Relaxed structures from a DFT study of these cases:
- a single Cu adatom on Ru(0001), with a full layer of H in fcc hollows
- a 2-atom Cu cluster on Ru(0001), with a full layer of H in fcc hollows
- a 3-atom Cu cluster on Ru(0001), with a full layer of H in fcc hollows
- a 4-atom Cu cluster on Ru(0001), with a full layer of H in fcc hollows
- a 5-atom Cu cluster on Ru(0001), with a full layer of H in fcc hollows
- a 6-atom Cu cluster on Ru(0001), with a full layer of H in fcc hollows

They can include metastable forms and reference structures, such as a clean host or a free molecule. Learned potentials proposed many of the starting structures, and made any amorphous part.

A slab (Cu4H16Ru64), relaxed in r2SCAN+rVV10 with the first 32 atoms held:
84
Lattice="10.788 0 0 -5.394 9.3427 0 0 0 25.9" pbc="T T F"
Ru -0.002 1.559 2
Ru 2.695 1.559 2
Ru 5.392 1.559 2
Ru 8.089 1.559 2
Ru -1.35 3.894 2
Ru 1.347 3.894 2
Ru 4.044 3.894 2
Ru 6.741 3.894 2
Ru -2.699 6.23 2
Ru -0.002 6.23 2
Ru 2.695 6.23 2
Ru 5.392 6.23 2
Ru -4.047 8.566 2
Ru -1.35 8.566 2
Ru 1.347 8.566 2
Ru 4.044 8.566 2
Ru 1.347 0.78 4.126
Ru 4.044 0.78 4.126
Ru 6.741 0.78 4.126
Ru 9.438 0.78 4.126
Ru -0.002 3.116 4.126
Ru 2.695 3.116 4.126
Ru 5.392 3.116 4.126
Ru 8.089 3.116 4.126
Ru -1.35 5.452 4.126
Ru 1.347 5.452 4.126
Ru 4.044 5.452 4.126
Ru 6.741 5.452 4.126
Ru -2.699 7.787 4.126
Ru -0.002 7.787 4.126
Ru 2.695 7.787 4.126
Ru 5.392 7.787 4.126
Ru -0.003 1.556 6.227
Ru 5.392 1.556 6.227
Ru 8.089 1.563 6.248
Ru -1.351 3.895 6.236
Ru 1.348 3.897 6.227
Ru 4.041 3.896 6.228
Ru 6.74 3.895 6.236
Ru -2.699 6.23 6.236
Ru -0.006 6.228 6.248
Ru 2.695 6.215 6.21
Ru 5.396 6.228 6.248
Ru -4.05 8.567 6.228
Ru -1.348 8.567 6.227
Ru 1.334 8.573 6.21
Ru 4.056 8.573 6.21
Ru 2.695 1.559 6.264
Ru 2.695 7.787 8.207
Ru 1.35 0.782 8.346
Ru 4.041 0.782 8.346
Ru -0.001 3.116 8.335
Ru 2.695 3.113 8.346
Ru 5.391 3.115 8.335
Ru 8.09 3.139 8.345
Ru -1.37 5.44 8.345
Ru 6.76 5.44 8.345
Ru -2.699 7.789 8.335
Ru 6.737 0.78 8.37
Ru 9.441 0.78 8.37
Ru 1.349 5.449 8.37
Ru 4.042 5.449 8.37
Ru -0.003 7.791 8.37
Ru 5.394 7.79 8.37
H 2.694 0.002 9.381
H -1.331 2.33 9.372
H 1.347 2.337 9.381
H 4.043 2.338 9.381
H 6.72 2.331 9.372
H -2.698 4.673 9.412
H 0.014 4.66 9.373
H 5.376 4.657 9.373
H -4.042 7.031 9.373
H -1.355 7.03 9.372
H 2.695 4.737 9.523
H 0.054 9.312 9.524
H 5.337 9.313 9.523
H 8.089 0.41 9.593
H 0.993 6.804 9.592
H 4.399 6.804 9.595
Cu 2.697 6.363 10.427
Cu 1.463 8.499 10.428
Cu 3.93 8.498 10.427
Cu 2.696 7.787 12.315

A slab (Cu4H16Ru64), relaxed in r2SCAN+rVV10 with the first 32 atoms held:
84
Lattice="10.788 0 0 -5.394 9.3427 0 0 0 25.9" pbc="T T F"
Ru -0.002 1.559 2
Ru 2.695 1.559 2
Ru 5.392 1.559 2
Ru 8.089 1.559 2
Ru -1.35 3.894 2
Ru 1.347 3.894 2
Ru 4.044 3.894 2
Ru 6.741 3.894 2
Ru -2.699 6.23 2
Ru -0.002 6.23 2
Ru 2.695 6.23 2
Ru 5.392 6.23 2
Ru -4.047 8.566 2
Ru -1.35 8.566 2
Ru 1.347 8.566 2
Ru 4.044 8.566 2
Ru 1.347 0.78 4.126
Ru 4.044 0.78 4.126
Ru 6.741 0.78 4.126
Ru 9.438 0.78 4.126
Ru -0.002 3.116 4.126
Ru 2.695 3.116 4.126
Ru 5.392 3.116 4.126
Ru 8.089 3.116 4.126
Ru -1.35 5.452 4.126
Ru 1.347 5.452 4.126
Ru 4.044 5.452 4.126
Ru 6.741 5.452 4.126
Ru -2.699 7.787 4.126
Ru -0.002 7.787 4.126
Ru 2.695 7.787 4.126
Ru 5.392 7.787 4.126
Ru 0.001 1.557 6.234
Ru 2.694 1.562 6.24
Ru 5.391 1.56 6.225
Ru 8.094 1.561 6.249
Ru -1.354 3.893 6.228
Ru 1.347 3.9 6.24
Ru 4.043 3.899 6.232
Ru 6.742 3.899 6.229
Ru -2.704 6.209 6.231
Ru 0.005 6.228 6.241
Ru 2.692 6.228 6.226
Ru 5.393 6.229 6.233
Ru -4.056 8.567 6.209
Ru -1.335 8.576 6.222
Ru 1.344 8.565 6.222
Ru 4.051 8.563 6.256
Ru -2.686 7.784 8.231
Ru 6.75 0.777 8.331
Ru 9.426 0.795 8.342
Ru -0.01 3.113 8.342
Ru 2.708 3.14 8.337
Ru 5.381 3.121 8.33
Ru 8.09 3.11 8.347
Ru -1.359 5.415 8.329
Ru 4.029 5.443 8.335
Ru 0.016 7.817 8.321
Ru 2.698 7.8 8.327
Ru 5.383 7.788 8.348
Ru 1.35 0.775 8.362
Ru 4.038 0.799 8.365
Ru 1.343 5.453 8.396
Ru 6.737 5.466 8.414
H 8.081 -0.001 9.388
H 1.308 2.313 9.355
H 4.07 2.33 9.378
H 6.749 2.324 9.36
H -1.355 2.384 9.407
H 2.694 4.704 9.397
H 5.389 4.676 9.371
H 4.042 7.02 9.368
H 5.339 0.017 9.48
H 0.352 4.497 9.494
H 7.727 4.516 9.501
H 1.294 6.958 9.527
H -5.311 9.287 9.516
H 2.74 0.459 9.636
H 6.516 6.648 9.761
H -1.393 5.288 10.329
Cu -2.622 6.397 10.445
Cu -0.17 6.393 10.4
Cu -3.88 8.457 10.375
Cu -1.444 8.514 10.396

A slab (Cu4H16Ru64), relaxed in RPBE with the first 32 atoms held:
84
Lattice="10.788 0 0 -5.394 9.3427 0 0 0 25.9" pbc="T T F"
Ru -0.002 1.559 2
Ru 2.695 1.559 2
Ru 5.392 1.559 2
Ru 8.089 1.559 2
Ru -1.35 3.894 2
Ru 1.347 3.894 2
Ru 4.044 3.894 2
Ru 6.741 3.894 2
Ru -2.699 6.23 2
Ru -0.002 6.23 2
Ru 2.695 6.23 2
Ru 5.392 6.23 2
Ru -4.047 8.566 2
Ru -1.35 8.566 2
Ru 1.347 8.566 2
Ru 4.044 8.566 2
Ru 1.347 0.78 4.126
Ru 4.044 0.78 4.126
Ru 6.741 0.78 4.126
Ru 9.438 0.78 4.126
Ru -0.002 3.116 4.126
Ru 2.695 3.116 4.126
Ru 5.392 3.116 4.126
Ru 8.089 3.116 4.126
Ru -1.35 5.452 4.126
Ru 1.347 5.452 4.126
Ru 4.044 5.452 4.126
Ru 6.741 5.452 4.126
Ru -2.699 7.787 4.126
Ru -0.002 7.787 4.126
Ru 2.695 7.787 4.126
Ru 5.392 7.787 4.126
Ru -0.009 6.235 6.245
Ru -0.001 1.562 6.277
Ru 2.693 1.558 6.262
Ru 5.394 1.563 6.288
Ru 8.089 1.559 6.278
Ru -1.349 3.893 6.298
Ru 1.344 3.881 6.275
Ru 4.051 3.891 6.286
Ru 6.738 3.892 6.287
Ru -2.693 6.229 6.286
Ru 2.706 6.24 6.275
Ru 5.392 6.232 6.263
Ru -4.045 8.565 6.308
Ru -1.346 8.562 6.286
Ru 1.349 8.566 6.298
Ru 4.041 8.563 6.277
Ru 1.323 5.465 8.335
Ru 1.349 0.776 8.432
Ru 4.036 0.776 8.424
Ru 6.746 0.799 8.43
Ru 9.434 0.782 8.422
Ru 2.685 3.062 8.435
Ru 8.076 3.102 8.429
Ru 4.086 5.487 8.435
Ru 6.74 5.461 8.424
Ru -2.703 7.79 8.443
Ru 5.397 7.787 8.432
Ru -0.014 3.113 8.491
Ru 5.406 3.108 8.49
Ru -1.345 5.453 8.465
Ru 0 7.782 8.465
Ru 2.692 7.799 8.491
H 2.706 4.667 9.321
H 0.003 -0.001 9.479
H -1.333 2.318 9.498
H 6.724 2.347 9.527
H -2.704 4.701 9.475
H -4.044 7.013 9.497
H -2.701 9.339 9.497
H -0.029 9.335 9.475
H 2.721 9.339 9.498
H 4.092 2.328 9.587
H 1.311 2.385 9.624
H 5.425 4.636 9.587
H -1.307 6.984 9.623
H 3.985 7.016 9.624
H -0.358 4.393 9.761
H 1.411 7.457 9.761
Cu 0.126 6.156 10.607
Cu 1.355 4.002 10.668
Cu 3.912 3.971 10.654
Cu 2.606 6.169 10.668

A slab (Cu4H16Ru64), relaxed in PBEsol with the first 32 atoms held:
84
Lattice="10.788 0 0 -5.394 9.3427 0 0 0 25.9" pbc="T T F"
Ru -0.002 1.559 2
Ru 2.695 1.559 2
Ru 5.392 1.559 2
Ru 8.089 1.559 2
Ru -1.35 3.894 2
Ru 1.347 3.894 2
Ru 4.044 3.894 2
Ru 6.741 3.894 2
Ru -2.699 6.23 2
Ru -0.002 6.23 2
Ru 2.695 6.23 2
Ru 5.392 6.23 2
Ru -4.047 8.566 2
Ru -1.35 8.566 2
Ru 1.347 8.566 2
Ru 4.044 8.566 2
Ru 1.347 0.78 4.126
Ru 4.044 0.78 4.126
Ru 6.741 0.78 4.126
Ru 9.438 0.78 4.126
Ru -0.002 3.116 4.126
Ru 2.695 3.116 4.126
Ru 5.392 3.116 4.126
Ru 8.089 3.116 4.126
Ru -1.35 5.452 4.126
Ru 1.347 5.452 4.126
Ru 4.044 5.452 4.126
Ru 6.741 5.452 4.126
Ru -2.699 7.787 4.126
Ru -0.002 7.787 4.126
Ru 2.695 7.787 4.126
Ru 5.392 7.787 4.126
Ru -0.001 1.56 6.224
Ru 2.693 1.554 6.21
Ru 5.394 1.562 6.232
Ru 8.088 1.559 6.224
Ru -1.351 3.892 6.239
Ru 1.344 3.876 6.215
Ru 4.051 3.89 6.229
Ru 6.739 3.892 6.232
Ru -2.693 6.228 6.23
Ru -0.016 6.239 6.192
Ru 2.71 6.242 6.215
Ru 5.395 6.234 6.21
Ru -4.044 8.564 6.246
Ru -1.346 8.562 6.23
Ru 1.349 8.567 6.239
Ru 4.043 8.565 6.224
Ru 1.317 5.469 8.221
Ru 1.349 0.772 8.327
Ru 4.036 0.774 8.321
Ru 6.747 0.8 8.329
Ru 9.433 0.783 8.321
Ru 2.684 3.044 8.327
Ru 8.076 3.1 8.329
Ru 4.101 5.497 8.328
Ru 6.742 5.462 8.322
Ru -2.702 7.789 8.336
Ru 5.401 7.789 8.327
Ru -0.016 3.111 8.365
Ru 5.408 3.107 8.37
Ru -1.344 5.45 8.353
Ru 0.003 7.782 8.354
Ru 2.692 7.802 8.365
H 2.705 4.667 9.137
H 0.001 0 9.357
H -1.336 2.322 9.372
H 6.728 2.345 9.401
H -2.702 4.697 9.351
H -4.043 7.012 9.374
H -2.699 9.339 9.374
H -0.024 9.335 9.351
H 2.716 9.34 9.371
H 4.085 2.33 9.461
H 1.312 2.378 9.492
H 5.419 4.641 9.461
H -1.302 6.981 9.489
H 3.991 7.018 9.492
H -0.366 4.4 9.641
H 1.401 7.461 9.641
Cu 1.366 4.025 10.428
Cu 3.88 3.989 10.423
Cu 0.157 6.138 10.392
Cu 2.592 6.148 10.428

A slab (Cu4H16Ru64), relaxed in RPBE with the first 32 atoms held:
84
Lattice="10.788 0 0 -5.394 9.3427 0 0 0 25.9" pbc="T T F"
Ru -0.002 1.559 2
Ru 2.695 1.559 2
Ru 5.392 1.559 2
Ru 8.089 1.559 2
Ru -1.35 3.894 2
Ru 1.347 3.894 2
Ru 4.044 3.894 2
Ru 6.741 3.894 2
Ru -2.699 6.23 2
Ru -0.002 6.23 2
Ru 2.695 6.23 2
Ru 5.392 6.23 2
Ru -4.047 8.566 2
Ru -1.35 8.566 2
Ru 1.347 8.566 2
Ru 4.044 8.566 2
Ru 1.347 0.78 4.126
Ru 4.044 0.78 4.126
Ru 6.741 0.78 4.126
Ru 9.438 0.78 4.126
Ru -0.002 3.116 4.126
Ru 2.695 3.116 4.126
Ru 5.392 3.116 4.126
Ru 8.089 3.116 4.126
Ru -1.35 5.452 4.126
Ru 1.347 5.452 4.126
Ru 4.044 5.452 4.126
Ru 6.741 5.452 4.126
Ru -2.699 7.787 4.126
Ru -0.002 7.787 4.126
Ru 2.695 7.787 4.126
Ru 5.392 7.787 4.126
Ru -0.003 1.556 6.274
Ru 2.695 1.559 6.313
Ru 5.394 1.556 6.274
Ru 8.089 1.561 6.298
Ru -1.351 3.895 6.284
Ru 1.348 3.897 6.274
Ru 4.042 3.897 6.274
Ru 6.741 3.895 6.284
Ru -2.699 6.23 6.284
Ru -0.004 6.229 6.298
Ru 2.695 6.22 6.26
Ru 5.394 6.229 6.298
Ru -4.05 8.566 6.274
Ru -1.347 8.566 6.274
Ru 1.338 8.571 6.26
Ru 4.053 8.571 6.26
Ru 2.695 7.787 8.311
Ru 1.35 0.782 8.435
Ru 4.04 0.782 8.434
Ru -0.002 3.116 8.424
Ru 2.695 3.112 8.435
Ru 5.392 3.116 8.424
Ru 8.089 3.136 8.436
Ru -1.368 5.441 8.437
Ru 6.759 5.441 8.436
Ru -2.699 7.787 8.425
Ru 6.737 0.779 8.471
Ru 9.442 0.779 8.471
Ru 1.35 5.448 8.471
Ru 4.041 5.448 8.471
Ru -0.003 7.791 8.471
Ru 5.394 7.791 8.471
H 2.695 0.003 9.488
H -1.329 2.334 9.485
H 1.348 2.337 9.488
H 4.043 2.337 9.488
H 6.72 2.334 9.485
H -2.698 4.673 9.517
H 0.012 4.657 9.485
H 5.378 4.656 9.485
H -4.04 7.029 9.485
H -1.358 7.029 9.485
H 2.695 4.725 9.634
H 0.044 9.318 9.634
H 5.347 9.319 9.634
H 8.089 0.422 9.712
H 0.983 6.799 9.712
H 4.408 6.799 9.713
Cu 2.696 6.335 10.613
Cu 1.438 8.514 10.614
Cu 3.954 8.513 10.613
Cu 2.695 7.788 12.576

A slab (Cu4H16Ru64), relaxed in PBEsol with the first 32 atoms held:
84
Lattice="10.788 0 0 -5.394 9.3427 0 0 0 25.9" pbc="T T F"
Ru -0.002 1.559 2
Ru 2.695 1.559 2
Ru 5.392 1.559 2
Ru 8.089 1.559 2
Ru -1.35 3.894 2
Ru 1.347 3.894 2
Ru 4.044 3.894 2
Ru 6.741 3.894 2
Ru -2.699 6.23 2
Ru -0.002 6.23 2
Ru 2.695 6.23 2
Ru 5.392 6.23 2
Ru -4.047 8.566 2
Ru -1.35 8.566 2
Ru 1.347 8.566 2
Ru 4.044 8.566 2
Ru 1.347 0.78 4.126
Ru 4.044 0.78 4.126
Ru 6.741 0.78 4.126
Ru 9.438 0.78 4.126
Ru -0.002 3.116 4.126
Ru 2.695 3.116 4.126
Ru 5.392 3.116 4.126
Ru 8.089 3.116 4.126
Ru -1.35 5.452 4.126
Ru 1.347 5.452 4.126
Ru 4.044 5.452 4.126
Ru 6.741 5.452 4.126
Ru -2.699 7.787 4.126
Ru -0.002 7.787 4.126
Ru 2.695 7.787 4.126
Ru 5.392 7.787 4.126
Ru -0.002 1.556 6.22
Ru 5.393 1.556 6.22
Ru 8.089 1.563 6.239
Ru -1.35 3.894 6.228
Ru 1.348 3.896 6.22
Ru 4.042 3.896 6.22
Ru 6.741 3.894 6.228
Ru -2.699 6.23 6.228
Ru -0.005 6.228 6.239
Ru 2.695 6.216 6.204
Ru 5.396 6.228 6.239
Ru -4.05 8.566 6.22
Ru -1.348 8.566 6.22
Ru 1.335 8.573 6.204
Ru 4.056 8.573 6.204
Ru 2.695 1.559 6.251
Ru 2.695 7.787 8.198
Ru 1.35 0.782 8.332
Ru 4.04 0.782 8.332
Ru -0.001 3.116 8.322
Ru 2.695 3.112 8.332
Ru 5.392 3.116 8.322
Ru 8.089 3.138 8.331
Ru -1.369 5.441 8.332
Ru 6.76 5.441 8.331
Ru -2.699 7.788 8.322
Ru 6.738 0.78 8.356
Ru 9.441 0.78 8.356
Ru 1.349 5.449 8.356
Ru 4.042 5.449 8.356
Ru -0.003 7.79 8.357
Ru 5.394 7.79 8.356
H 2.695 0.003 9.365
H -1.333 2.332 9.359
H 1.348 2.337 9.365
H 4.043 2.337 9.365
H 6.723 2.332 9.359
H -2.699 4.673 9.394
H 0.012 4.66 9.359
H 5.379 4.66 9.359
H -4.043 7.026 9.359
H -1.355 7.026 9.359
H 2.695 4.725 9.499
H 0.044 9.318 9.499
H 5.347 9.318 9.499
H 8.089 0.448 9.597
H 0.961 6.786 9.597
H 4.43 6.786 9.597
Cu 2.696 6.363 10.4
Cu 1.463 8.499 10.401
Cu 3.929 8.498 10.4
Cu 2.696 7.787 12.289

A slab (Cu5H16Ru64), relaxed in r2SCAN+rVV10 with the first 32 atoms held:
85
Lattice="10.788 0 0 -5.394 9.3427 0 0 0 25.9" pbc="T T F"
Ru -0.002 1.559 2
Ru 2.695 1.559 2
Ru 5.392 1.559 2
Ru 8.089 1.559 2
Ru -1.35 3.894 2
Ru 1.347 3.894 2
Ru 4.044 3.894 2
Ru 6.741 3.894 2
Ru -2.699 6.23 2
Ru -0.002 6.23 2
Ru 2.695 6.23 2
Ru 5.392 6.23 2
Ru -4.047 8.566 2
Ru -1.35 8.566 2
Ru 1.347 8.566 2
Ru 4.044 8.566 2
Ru 1.347 0.78 4.126
Ru 4.044 0.78 4.126
Ru 6.741 0.78 4.126
Ru 9.438 0.78 4.126
Ru -0.002 3.116 4.126
Ru 2.695 3.116 4.126
Ru 5.392 3.116 4.126
Ru 8.089 3.116 4.126
Ru -1.35 5.452 4.126
Ru 1.347 5.452 4.126
Ru 4.044 5.452 4.126
Ru 6.741 5.452 4.126
Ru -2.699 7.787 4.126
Ru -0.002 7.787 4.126
Ru 2.695 7.787 4.126
Ru 5.392 7.787 4.126
Ru 2.693 1.546 6.195
Ru -0.002 1.56 6.24
Ru 8.089 1.559 6.236
Ru -1.35 3.894 6.24
Ru 1.332 3.886 6.214
Ru 4.062 3.9 6.227
Ru 6.736 3.893 6.235
Ru -0.014 6.234 6.195
Ru 2.709 6.244 6.228
Ru 5.394 6.231 6.212
Ru -1.35 8.566 6.244
Ru 4.04 8.562 6.235
Ru 5.393 1.561 6.251
Ru -2.692 6.234 6.265
Ru -4.041 8.57 6.265
Ru 1.349 8.566 6.251
Ru 2.688 3.095 8.239
Ru 1.324 5.456 8.239
Ru 6.762 0.793 8.34
Ru 9.42 0.777 8.335
Ru 8.078 3.103 8.335
Ru 6.738 5.462 8.338
Ru 5.399 7.78 8.337
Ru 1.345 0.786 8.364
Ru 4.032 0.794 8.368
Ru -0.006 3.114 8.404
Ru 5.401 3.107 8.396
Ru -1.347 5.448 8.364
Ru 4.096 5.482 8.357
Ru -2.703 7.785 8.354
Ru 0.005 7.771 8.368
Ru 2.692 7.8 8.396
H 2.717 4.686 9.2
H -1.349 2.338 9.376
H 6.737 2.368 9.404
H -2.697 4.693 9.363
H -4.046 7.01 9.398
H -5.378 9.336 9.363
H -0.051 9.316 9.354
H 2.72 9.327 9.404
H 2.686 0.095 9.524
H 5.345 4.625 9.513
H -1.274 6.954 9.523
H 3.98 6.992 9.512
H 4.425 2.163 9.649
H 0.976 2.262 9.697
H -0.25 4.39 9.698
H 1.385 7.426 9.65
Cu 2.658 1.781 10.412
Cu 0.173 6.088 10.412
Cu 1.407 3.93 10.504
Cu 3.876 3.877 10.466
Cu 2.597 6.094 10.466

A slab (Cu5H16Ru64), relaxed in r2SCAN+rVV10 with the first 32 atoms held:
85
Lattice="10.788 0 0 -5.394 9.3427 0 0 0 25.9" pbc="T T F"
Ru -0.002 1.559 2
Ru 2.695 1.559 2
Ru 5.392 1.559 2
Ru 8.089 1.559 2
Ru -1.35 3.894 2
Ru 1.347 3.894 2
Ru 4.044 3.894 2
Ru 6.741 3.894 2
Ru -2.699 6.23 2
Ru -0.002 6.23 2
Ru 2.695 6.23 2
Ru 5.392 6.23 2
Ru -4.047 8.566 2
Ru -1.35 8.566 2
Ru 1.347 8.566 2
Ru 4.044 8.566 2
Ru 1.347 0.78 4.126
Ru 4.044 0.78 4.126
Ru 6.741 0.78 4.126
Ru 9.438 0.78 4.126
Ru -0.002 3.116 4.126
Ru 2.695 3.116 4.126
Ru 5.392 3.116 4.126
Ru 8.089 3.116 4.126
Ru -1.35 5.452 4.126
Ru 1.347 5.452 4.126
Ru 4.044 5.452 4.126
Ru 6.741 5.452 4.126
Ru -2.699 7.787 4.126
Ru -0.002 7.787 4.126
Ru 2.695 7.787 4.126
Ru 5.392 7.787 4.126
Ru 0.005 1.562 6.21
Ru 5.386 1.562 6.21
Ru 8.089 1.57 6.236
Ru -1.355 3.892 6.241
Ru 1.345 3.9 6.245
Ru 4.045 3.9 6.246
Ru 6.745 3.892 6.241
Ru -2.699 6.227 6.235
Ru -0.004 6.229 6.247
Ru 2.695 6.21 6.188
Ru 5.395 6.229 6.247
Ru -4.051 8.564 6.236
Ru -1.347 8.564 6.236
Ru 1.329 8.571 6.217
Ru 4.061 8.571 6.217
Ru 2.695 1.56 6.258
Ru 2.695 7.776 8.214
Ru 1.353 0.788 8.341
Ru 4.038 0.788 8.341
Ru 6.692 0.793 8.329
Ru 9.487 0.794 8.33
Ru 0.007 3.112 8.338
Ru 5.384 3.112 8.338
Ru -1.369 5.445 8.341
Ru 6.76 5.445 8.342
Ru -2.699 7.781 8.336
Ru 2.696 3.107 8.351
Ru 8.09 3.125 8.393
Ru 1.349 5.453 8.368
Ru 4.042 5.453 8.368
Ru -0.012 7.777 8.383
Ru 5.403 7.777 8.383
H 2.695 9.341 9.228
H 2.694 0.006 9.371
H 1.348 2.337 9.395
H 4.042 2.339 9.395
H 8.089 4.65 9.417
H 0.021 4.66 9.369
H 5.37 4.659 9.369
H -4.043 7.027 9.388
H -1.354 7.027 9.387
H 6.774 2.35 9.477
H 9.404 2.349 9.477
H 2.697 4.749 9.519
H 0.016 9.302 9.502
H 5.372 9.302 9.503
H 1.002 6.872 9.686
H 4.388 6.877 9.692
Cu 2.696 6.437 10.403
Cu 8.089 1.389 10.502
Cu 1.412 8.527 10.453
Cu 3.98 8.526 10.453
Cu 2.696 9.14 12.302

A slab (Cu5H16Ru64), relaxed in r2SCAN+rVV10 with the first 32 atoms held:
85
Lattice="10.788 0 0 -5.394 9.3427 0 0 0 25.9" pbc="T T F"
Ru -0.002 1.559 2
Ru 2.695 1.559 2
Ru 5.392 1.559 2
Ru 8.089 1.559 2
Ru -1.35 3.894 2
Ru 1.347 3.894 2
Ru 4.044 3.894 2
Ru 6.741 3.894 2
Ru -2.699 6.23 2
Ru -0.002 6.23 2
Ru 2.695 6.23 2
Ru 5.392 6.23 2
Ru -4.047 8.566 2
Ru -1.35 8.566 2
Ru 1.347 8.566 2
Ru 4.044 8.566 2
Ru 1.347 0.78 4.126
Ru 4.044 0.78 4.126
Ru 6.741 0.78 4.126
Ru 9.438 0.78 4.126
Ru -0.002 3.116 4.126
Ru 2.695 3.116 4.126
Ru 5.392 3.116 4.126
Ru 8.089 3.116 4.126
Ru -1.35 5.452 4.126
Ru 1.347 5.452 4.126
Ru 4.044 5.452 4.126
Ru 6.741 5.452 4.126
Ru -2.699 7.787 4.126
Ru -0.002 7.787 4.126
Ru 2.695 7.787 4.126
Ru 5.392 7.787 4.126
Ru -0.003 1.564 6.245
Ru 2.696 1.564 6.245
Ru 5.397 1.556 6.241
Ru 8.085 1.556 6.241
Ru -1.353 3.894 6.247
Ru 1.347 3.875 6.188
Ru 4.046 3.894 6.247
Ru 6.741 3.891 6.234
Ru -2.695 6.228 6.236
Ru -0.019 6.236 6.217
Ru 2.713 6.236 6.217
Ru 5.389 6.228 6.235
Ru -1.357 8.569 6.21
Ru 1.347 8.577 6.236
Ru 4.05 8.569 6.21
Ru -4.047 8.567 6.258
Ru 1.347 5.439 8.215
Ru 4.035 0.776 8.337
Ru 9.446 0.776 8.337
Ru 5.412 3.11 8.341
Ru 8.069 3.11 8.341
Ru 6.741 5.445 8.335
Ru -2.703 7.796 8.341
Ru -0.052 7.802 8.331
Ru 2.746 7.802 8.331
Ru 5.397 7.795 8.341
Ru 1.347 0.773 8.352
Ru 6.741 0.79 8.394
Ru 0.002 3.117 8.368
Ru 2.692 3.117 8.368
Ru -1.361 5.442 8.384
Ru 4.055 5.442 8.384
H 1.347 7.004 9.226
H 0.002 0.003 9.394
H 2.692 0.003 9.394
H -1.326 2.323 9.367
H 4.02 2.323 9.367
H 6.741 2.313 9.418
H -2.701 4.692 9.388
H 5.395 4.692 9.388
H -4.047 7.015 9.369
H 5.426 0.013 9.477
H 8.056 0.013 9.477
H 1.346 2.41 9.518
H -1.329 6.965 9.505
H 4.023 6.965 9.505
H -0.349 4.538 9.683
H 3.043 4.538 9.682
Cu 1.347 4.102 10.404
Cu 0.064 6.191 10.453
Cu 2.629 6.191 10.453
Cu 1.347 8.397 10.502
Cu 1.347 6.803 12.302

A slab (Cu5H16Ru64), relaxed in RPBE with the first 32 atoms held:
85
Lattice="10.788 0 0 -5.394 9.3427 0 0 0 25.9" pbc="T T F"
Ru -0.002 1.559 2
Ru 2.695 1.559 2
Ru 5.392 1.559 2
Ru 8.089 1.559 2
Ru -1.35 3.894 2
Ru 1.347 3.894 2
Ru 4.044 3.894 2
Ru 6.741 3.894 2
Ru -2.699 6.23 2
Ru -0.002 6.23 2
Ru 2.695 6.23 2
Ru 5.392 6.23 2
Ru -4.047 8.566 2
Ru -1.35 8.566 2
Ru 1.347 8.566 2
Ru 4.044 8.566 2
Ru 1.347 0.78 4.126
Ru 4.044 0.78 4.126
Ru 6.741 0.78 4.126
Ru 9.438 0.78 4.126
Ru -0.002 3.116 4.126
Ru 2.695 3.116 4.126
Ru 5.392 3.116 4.126
Ru 8.089 3.116 4.126
Ru -1.35 5.452 4.126
Ru 1.347 5.452 4.126
Ru 4.044 5.452 4.126
Ru 6.741 5.452 4.126
Ru -2.699 7.787 4.126
Ru -0.002 7.787 4.126
Ru 2.695 7.787 4.126
Ru 5.392 7.787 4.126
Ru 2.693 1.551 6.244
Ru -0.009 6.231 6.244
Ru -0.001 1.56 6.286
Ru 5.391 1.56 6.299
Ru 8.089 1.559 6.283
Ru -1.349 3.895 6.286
Ru 1.337 3.889 6.271
Ru 4.056 3.898 6.281
Ru 6.736 3.893 6.28
Ru -2.693 6.231 6.313
Ru 2.704 6.239 6.281
Ru 5.392 6.23 6.259
Ru -4.043 8.57 6.312
Ru -1.349 8.566 6.291
Ru 1.347 8.564 6.299
Ru 4.041 8.563 6.28
Ru 2.688 3.099 8.346
Ru 1.328 5.454 8.346
Ru 6.759 0.791 8.428
Ru 9.423 0.777 8.423
Ru 8.079 3.105 8.423
Ru 6.737 5.458 8.428
Ru -2.704 7.784 8.441
Ru 5.396 7.781 8.428
Ru 1.344 0.783 8.459
Ru 4.035 0.791 8.465
Ru -0.004 3.115 8.517
Ru 5.4 3.108 8.496
Ru -1.349 5.447 8.459
Ru 4.084 5.475 8.453
Ru 0.003 7.774 8.465
Ru 2.692 7.798 8.496
H 2.711 4.682 9.359
H 9.433 2.335 9.488
H 6.744 2.367 9.511
H -2.703 4.69 9.476
H -4.047 7.009 9.5
H -5.383 9.332 9.476
H -0.051 9.316 9.474
H 2.723 9.333 9.511
H 2.685 0.065 9.621
H 5.362 4.631 9.62
H -1.301 6.968 9.621
H 3.992 7.004 9.62
H 4.456 2.146 9.748
H 1.386 7.461 9.748
H 0.952 2.254 9.808
H -0.271 4.373 9.809
Cu 2.66 1.74 10.6
Cu 0.138 6.109 10.6
Cu 1.387 3.918 10.722
Cu 3.908 3.871 10.67
Cu 2.607 6.125 10.67
